Relaxed surfaces of Fe7Pd3 (C2/m)

Miller indices refer to the conventional cell with roughly a = 8.2 Å, b = 8.2 Å, c = 8.0 Å, beta = 104.8°. A slab's termination, or an adsorbate's site, needn't be the most stable one. Unless it was free, the lattice is the bulk crystal's, which may come from another functional.

A (010) slab (42 Fe and 18 Pd atoms, net moment 124.1 μB), relaxed in RPBE with the first 30 atoms held:
60
Lattice="8.1556 0 0 2.1182 8.0183 0 0 0 24.6692" pbc="T T F"
Fe 0 0 5.924
Fe 1.853 1.613 5.864
Fe 7.306 2.346 5.901
Pd 3.926 3.205 5.855
Pd 6.348 4.813 5.855
Fe 2.967 5.673 5.901
Fe 8.42 6.405 5.864
Fe 1.059 4.009 5.998
Fe 5.319 0.782 6.09
Fe 4.954 7.236 6.09
Fe 6.806 0.366 7.949
Pd 3.408 1.223 7.89
Fe 0.542 2.019 7.931
Fe 9.732 6 7.931
Pd 6.866 6.795 7.89
Fe 3.468 7.652 7.949
Pd 5.752 2.766 7.995
Fe 2.477 3.644 7.962
Fe 7.797 4.375 7.962
Pd 4.522 5.252 7.995
Fe 0 0 10.022
Pd 5.261 0.788 10.022
Fe 1.943 1.662 10.022
Fe 7.343 2.387 10.022
Fe 3.975 3.239 10.022
Fe 1.059 4.009 10.022
Fe 6.299 4.78 10.022
Fe 2.931 5.631 10.022
Fe 8.331 6.357 10.022
Pd 5.013 7.23 10.022
Pd 5.773 2.776 12.027
Fe 2.462 3.64 12.041
Fe 7.812 4.378 12.041
Pd 4.5 5.243 12.027
Fe 6.77 0.369 12.106
Pd 3.436 1.227 12.148
Fe 0.537 2.007 12.087
Fe 9.736 6.011 12.087
Pd 6.838 6.792 12.148
Fe 3.504 7.65 12.106
Fe 0 0 14.144
Fe 7.261 2.35 14.15
Fe 1.059 4.009 14.125
Fe 3.013 5.668 14.15
Fe 5.23 0.779 14.18
Fe 1.895 1.614 14.174
Pd 3.953 3.22 14.169
Pd 6.32 4.799 14.169
Fe 8.379 6.405 14.174
Fe 5.043 7.239 14.18
Fe 6.778 0.338 16.143
Fe 8.658 1.993 16.138
Fe 1.615 6.026 16.138
Fe 3.496 7.681 16.143
Pd 3.444 1.233 16.176
Pd 5.864 2.745 16.248
Fe 2.356 3.651 16.183
Fe 7.918 4.368 16.183
Pd 4.41 5.273 16.248
Pd 6.829 6.785 16.176

A (010) slab with O added as an adsorbate (42 Fe, 1 O and 18 Pd atoms, net moment 124.4 μB), relaxed in RPBE with the first 30 atoms held:
61
Lattice="8.1556 0 0 2.1182 8.0183 0 0 0 24.6692" pbc="T T F"
Pd 5.86 2.746 5.917
Pd 4.414 5.273 5.917
Fe 6.777 0.339 6.021
Pd 3.443 1.233 5.99
Fe 8.659 1.992 6.025
Fe 2.357 3.651 5.976
Fe 7.916 4.368 5.976
Fe 1.615 6.026 6.025
Pd 6.831 6.786 5.99
Fe 3.497 7.68 6.021
Fe 0 0 8.018
Fe 5.228 0.779 7.987
Fe 1.895 1.613 7.992
Fe 7.259 2.35 8.013
Pd 3.955 3.219 7.996
Fe 1.059 4.009 8.03
Pd 6.319 4.799 7.996
Fe 3.015 5.669 8.013
Fe 8.379 6.405 7.992
Fe 5.046 7.239 7.987
Pd 3.434 1.233 10.022
Pd 6.84 6.785 10.022
Fe 6.772 0.366 10.055
Fe 0.53 2.005 10.082
Pd 5.781 2.776 10.141
Fe 2.443 3.643 10.108
Fe 7.831 4.375 10.108
Pd 4.493 5.242 10.141
Fe 1.589 6.014 10.082
Fe 3.502 7.652 10.055
Fe 8.153 0.006 12.121
Pd 5.258 0.792 12.142
Fe 1.937 1.67 12.136
Fe 3.969 3.247 12.138
Fe 6.305 4.778 12.147
Fe 8.348 6.355 12.131
Pd 5.017 7.233 12.132
Fe 7.333 2.4 12.164
Fe 1.062 4.013 12.165
Fe 2.941 5.63 12.156
Fe 6.786 0.379 14.204
Fe 0.553 2.008 14.249
Pd 5.732 2.784 14.176
Fe 2.475 3.654 14.226
Fe 7.815 4.372 14.213
Pd 4.501 5.268 14.188
Pd 6.859 6.79 14.236
Fe 3.48 7.662 14.18
Pd 3.392 1.243 14.267
Fe 1.593 6.02 14.25
Fe 5.3 0.786 16.07
Fe 5.106 7.229 16.118
Fe 7.313 2.361 16.241
Fe 1.086 4.013 16.199
Fe 8.09 0.021 16.259
Pd 3.886 3.234 16.327
Pd 6.341 4.784 16.293
Fe 8.376 6.402 16.275
Fe 1.866 1.563 16.389
Fe 2.99 5.738 16.352
O 3.636 7.648 17.272

A (010) slab with O added as an adsorbate (42 Fe, 1 O and 18 Pd atoms, net moment 124.2 μB), relaxed in RPBE with the first 30 atoms held:
61
Lattice="8.1556 0 0 2.1182 8.0183 0 0 0 24.6692" pbc="T T F"
Pd 5.86 2.746 5.917
Pd 4.414 5.273 5.917
Fe 6.777 0.339 6.021
Pd 3.443 1.233 5.99
Fe 8.659 1.992 6.025
Fe 2.357 3.651 5.976
Fe 7.916 4.368 5.976
Fe 1.615 6.026 6.025
Pd 6.831 6.786 5.99
Fe 3.497 7.68 6.021
Fe 0 0 8.018
Fe 5.228 0.779 7.987
Fe 1.895 1.613 7.992
Fe 7.259 2.35 8.013
Pd 3.955 3.219 7.996
Fe 1.059 4.009 8.03
Pd 6.319 4.799 7.996
Fe 3.015 5.669 8.013
Fe 8.379 6.405 7.992
Fe 5.046 7.239 7.987
Pd 3.434 1.233 10.022
Pd 6.84 6.785 10.022
Fe 6.772 0.366 10.055
Fe 0.53 2.005 10.082
Pd 5.781 2.776 10.141
Fe 2.443 3.643 10.108
Fe 7.831 4.375 10.108
Pd 4.493 5.242 10.141
Fe 1.589 6.014 10.082
Fe 3.502 7.652 10.055
Fe 0.002 0.003 12.112
Pd 5.249 0.798 12.145
Fe 1.947 1.668 12.148
Fe 3.973 3.248 12.147
Fe 6.31 4.774 12.136
Fe 2.934 5.631 12.148
Fe 8.338 6.359 12.136
Pd 5.02 7.233 12.132
Fe 7.335 2.392 12.157
Fe 1.059 4.01 12.172
Pd 4.529 5.245 14.135
Fe 6.808 0.361 14.201
Fe 0.541 2.02 14.234
Pd 5.776 2.757 14.191
Fe 2.474 3.651 14.235
Fe 7.802 4.385 14.235
Fe 1.584 6.001 14.231
Fe 3.482 7.651 14.195
Pd 3.4 1.236 14.305
Pd 6.867 6.809 14.257
Fe 5.332 0.789 16.104
Fe 4.97 7.281 16.087
Fe 2.12 7.979 16.2
Fe 7.291 2.36 16.318
Pd 3.999 3.193 16.3
Fe 1.096 4.116 16.254
Pd 6.276 4.895 16.296
Fe 3.026 5.666 16.25
Fe 8.399 6.411 16.29
Fe 1.853 1.621 16.356
O 8.814 2.658 17.417

A (010) slab (42 Fe and 18 Pd atoms, net moment 123.9 μB), relaxed in RPBE with the first 30 atoms held:
60
Lattice="8.1556 0 0 2.1182 8.0183 0 0 0 24.6692" pbc="T T F"
Pd 5.86 2.746 5.917
Pd 4.414 5.273 5.917
Fe 6.777 0.339 6.021
Pd 3.443 1.233 5.99
Fe 8.659 1.992 6.025
Fe 2.357 3.651 5.976
Fe 7.916 4.368 5.976
Fe 1.615 6.026 6.025
Pd 6.831 6.786 5.99
Fe 3.497 7.68 6.021
Fe 0 0 8.018
Fe 5.228 0.779 7.987
Fe 1.895 1.613 7.992
Fe 7.259 2.35 8.013
Pd 3.955 3.219 7.996
Fe 1.059 4.009 8.03
Pd 6.319 4.799 7.996
Fe 3.015 5.669 8.013
Fe 8.379 6.405 7.992
Fe 5.046 7.239 7.987
Pd 3.434 1.233 10.022
Pd 6.84 6.785 10.022
Fe 6.772 0.366 10.055
Fe 0.53 2.005 10.082
Pd 5.781 2.776 10.141
Fe 2.443 3.643 10.108
Fe 7.831 4.375 10.108
Pd 4.493 5.242 10.141
Fe 1.589 6.014 10.082
Fe 3.502 7.652 10.055
Fe 0 0 12.108
Pd 5.259 0.787 12.144
Fe 1.936 1.665 12.136
Fe 3.976 3.243 12.135
Fe 6.298 4.777 12.135
Fe 8.338 6.354 12.136
Pd 5.015 7.233 12.144
Fe 7.333 2.392 12.155
Fe 1.059 4.01 12.161
Fe 2.941 5.627 12.156
Fe 6.814 0.367 14.205
Fe 0.542 2.021 14.232
Pd 5.746 2.767 14.173
Fe 2.481 3.645 14.206
Fe 7.793 4.376 14.206
Pd 4.529 5.254 14.174
Fe 9.732 6 14.233
Fe 3.461 7.654 14.205
Pd 3.403 1.224 14.269
Pd 6.872 6.797 14.269
Fe 5.325 0.783 16.062
Fe 4.95 7.239 16.062
Fe 0 0.002 16.234
Fe 1.059 4.011 16.166
Fe 1.853 1.614 16.3
Fe 7.307 2.347 16.264
Pd 3.927 3.203 16.315
Pd 6.348 4.818 16.316
Fe 2.967 5.675 16.264
Fe 8.421 6.408 16.3
